Relaxed structures: Fm-3m ScAs(100) on Fm-3m ScS(100)

8 cells of ScAs(100) on 9 of ScS(100), with [010] along [011]; the film is strained by +0.9% and +0.9% in the plane and −0.2% along its normal. The learned potential PET-MAD placed the film on the substrate, for up to three pairs of terminations. DFT then relaxed up to 6 Å on each side of the interface, with the rest of the substrate held and the rest of the film rigid, and the same atoms of each slab alone.

The interface (40 As, 45 S and 85 Sc atoms), relaxed in r2SCAN+rVV10:
170
Lattice="11.0414 0 0 0 11.0414 0 0 0 38.4" pbc="T T F"
S 1.84 1.835 7.004
S 5.52 1.835 7.004
S 9.201 1.835 7.004
S 1.84 5.516 7.004
S 5.52 5.516 7.004
S 9.201 5.516 7.004
S 1.84 9.196 7.004
S 5.52 9.196 7.004
S 9.201 9.196 7.004
Sc 0 3.675 7.309
Sc 3.68 3.675 7.309
Sc 7.361 3.675 7.309
Sc 0 7.355 7.309
Sc 3.68 7.355 7.309
Sc 7.361 7.355 7.309
Sc 0 11.036 7.309
Sc 3.68 11.036 7.309
Sc 7.361 11.036 7.309
Sc 1.841 1.836 9.689
Sc 5.521 1.836 9.689
Sc 9.202 1.836 9.689
Sc 1.841 5.517 9.689
Sc 5.521 5.517 9.689
Sc 9.202 5.517 9.689
Sc 1.841 9.197 9.689
Sc 5.521 9.197 9.689
Sc 9.202 9.197 9.689
S 3.679 3.676 9.771
S 7.36 3.676 9.771
S 11.04 3.676 9.771
S 3.679 7.356 9.771
S 7.36 7.356 9.771
S 11.04 7.356 9.771
S 3.679 11.037 9.771
S 7.36 11.037 9.771
S 11.04 11.037 9.771
Sc 0 0 12.315
Sc 3.68 0 12.315
Sc 7.361 0 12.315
S 1.84 1.84 12.315
S 5.521 1.84 12.315
S 9.201 1.84 12.315
Sc 0 3.68 12.315
Sc 3.68 3.68 12.315
Sc 7.361 3.68 12.315
S 1.84 5.521 12.315
S 5.521 5.521 12.315
S 9.201 5.521 12.315
Sc 0 7.361 12.315
Sc 3.68 7.361 12.315
Sc 7.361 7.361 12.315
S 1.84 9.201 12.315
S 5.521 9.201 12.315
S 9.201 9.201 12.315
Sc 1.84 1.844 14.929
Sc 5.536 1.843 14.933
Sc 9.204 1.821 14.902
S 0.003 3.68 14.904
S 3.686 3.672 14.918
S 7.37 3.681 14.919
Sc 1.861 5.52 14.903
Sc 5.51 5.518 14.888
S 0.003 7.355 14.917
S 3.687 7.363 14.911
S 7.369 7.355 14.931
Sc 1.841 9.188 14.932
Sc 5.533 9.192 14.945
Sc 9.207 9.214 14.89
S 0.011 11.038 14.918
S 3.684 11.04 14.858
S 7.362 11.038 14.91
Sc 9.207 5.518 14.966
Sc 3.719 11.014 17.316
S 5.494 5.508 17.417
S 9.219 9.234 17.421
S 1.833 1.85 17.512
S 9.216 1.783 17.458
S 5.547 1.869 17.534
Sc 7.43 3.693 17.505
Sc 11.004 3.73 17.454
S 1.905 5.511 17.462
Sc 7.396 7.334 17.539
Sc 11.033 7.293 17.499
Sc 3.688 7.442 17.534
S 1.818 9.181 17.529
Sc 7.284 11.037 17.527
Sc 0.081 0.002 17.585
Sc 3.681 3.603 17.581
S 9.194 5.529 17.637
S 5.56 9.165 17.568
As 0.712 0.135 20.42
As 6.297 0.137 20.422
As 3.518 2.939 20.42
As 0.72 5.674 20.444
As 3.516 8.395 20.423
As 9.016 2.932 20.451
As 6.3 5.676 20.496
As 9.014 8.393 20.492
Sc 9.029 5.663 20.595
Sc 3.503 0.148 20.741
Sc 9.02 0.14 20.686
Sc 0.756 2.896 20.688
Sc 6.268 2.9 20.671
Sc 3.513 5.671 20.686
Sc 0.753 8.425 20.674
Sc 6.264 8.429 20.654
Sc 0.725 0.137 23.275
As 3.51 0.142 23.286
Sc 6.295 0.137 23.276
As 9.03 0.143 23.287
As 0.748 2.905 23.278
Sc 3.516 2.928 23.275
As 6.27 2.903 23.28
Sc 9.022 2.925 23.281
Sc 0.728 5.67 23.28
As 3.509 5.663 23.287
Sc 6.292 5.67 23.287
As 9.032 5.662 23.276
As 0.749 8.423 23.279
Sc 3.516 8.398 23.275
As 6.268 8.425 23.28
Sc 9.022 8.401 23.286
As 0.749 0.143 25.992
Sc 3.509 0.143 25.992
As 6.269 0.143 25.992
Sc 9.03 0.143 25.992
Sc 0.749 2.903 25.992
As 3.509 2.903 25.992
Sc 6.269 2.903 25.992
As 9.03 2.903 25.992
As 0.749 5.663 25.992
Sc 3.509 5.663 25.992
As 6.269 5.663 25.992
Sc 9.03 5.663 25.992
Sc 0.749 8.424 25.992
As 3.509 8.424 25.992
Sc 6.269 8.424 25.992
As 9.03 8.424 25.992
Sc 0.749 0.145 28.723
As 3.507 0.144 28.7
Sc 6.269 0.145 28.723
As 9.027 0.144 28.7
As 0.746 2.905 28.7
Sc 3.509 2.906 28.723
As 6.267 2.905 28.7
Sc 9.03 2.906 28.723
Sc 0.749 5.666 28.723
As 3.507 5.665 28.7
Sc 6.269 5.666 28.723
As 9.027 5.665 28.7
As 0.746 8.425 28.7
Sc 3.509 8.426 28.723
As 6.267 8.425 28.7
Sc 9.03 8.426 28.723
Sc 3.506 0.149 31.329
Sc 9.027 0.149 31.329
Sc 0.746 2.909 31.329
Sc 6.266 2.909 31.329
Sc 3.506 5.67 31.329
Sc 9.027 5.67 31.329
Sc 0.746 8.43 31.329
Sc 6.266 8.43 31.329
As 0.748 0.146 31.506
As 6.269 0.146 31.506
As 3.509 2.907 31.506
As 9.029 2.907 31.506
As 0.748 5.667 31.506
As 6.269 5.667 31.506
As 3.509 8.427 31.506
As 9.029 8.427 31.506

The strained slab of Fm-3m ScAs(100) alone (40 As and 40 Sc atoms), relaxed in r2SCAN+rVV10:
80
Lattice="11.0414 0 0 0 11.0414 0 0 0 25.6" pbc="T T F"
As 0.774 0.128 7.286
As 6.294 0.128 7.287
As 3.534 2.888 7.287
As 9.055 2.887 7.286
As 0.774 5.648 7.286
As 6.294 5.648 7.286
As 3.534 8.409 7.286
As 9.055 8.409 7.285
Sc 3.532 0.13 7.464
Sc 9.052 0.129 7.463
Sc 0.77 2.891 7.464
Sc 6.291 2.891 7.464
Sc 3.531 5.65 7.464
Sc 9.053 5.651 7.464
Sc 0.771 8.412 7.463
Sc 6.291 8.412 7.464
Sc 0.772 0.125 10.067
As 3.533 0.126 10.094
Sc 6.293 0.125 10.067
As 9.054 0.125 10.093
As 0.772 2.886 10.094
Sc 3.533 2.885 10.066
As 6.293 2.886 10.093
Sc 9.053 2.885 10.067
Sc 0.772 5.645 10.067
As 3.533 5.647 10.093
Sc 6.293 5.646 10.067
As 9.053 5.646 10.093
As 0.772 8.406 10.093
Sc 3.533 8.407 10.067
As 6.294 8.407 10.093
Sc 9.054 8.406 10.068
As 0.776 0.124 12.8
Sc 3.536 0.124 12.8
As 6.296 0.124 12.8
Sc 9.057 0.124 12.8
Sc 0.776 2.885 12.8
As 3.536 2.885 12.8
Sc 6.296 2.885 12.8
As 9.057 2.885 12.8
As 0.776 5.645 12.8
Sc 3.536 5.645 12.8
As 6.296 5.645 12.8
Sc 9.057 5.645 12.8
Sc 0.776 8.405 12.8
As 3.536 8.405 12.8
Sc 6.296 8.405 12.8
As 9.057 8.405 12.8
Sc 0.775 0.127 15.531
As 3.534 0.126 15.508
Sc 6.296 0.127 15.531
As 9.054 0.126 15.508
As 0.773 2.886 15.508
Sc 3.536 2.887 15.531
As 6.294 2.886 15.508
Sc 9.056 2.887 15.531
Sc 0.775 5.647 15.531
As 3.534 5.646 15.508
Sc 6.296 5.647 15.531
As 9.054 5.646 15.508
As 0.773 8.407 15.508
Sc 3.536 8.408 15.531
As 6.294 8.407 15.508
Sc 9.056 8.408 15.531
Sc 3.533 0.13 18.137
Sc 9.053 0.13 18.137
Sc 0.772 2.891 18.137
Sc 6.293 2.891 18.137
Sc 3.533 5.651 18.137
Sc 9.053 5.651 18.137
Sc 0.772 8.411 18.137
Sc 6.293 8.411 18.137
As 0.775 0.128 18.315
As 6.296 0.128 18.315
As 3.535 2.888 18.315
As 9.056 2.888 18.315
As 0.775 5.649 18.315
As 6.296 5.649 18.315
As 3.535 8.409 18.315
As 9.056 8.409 18.315
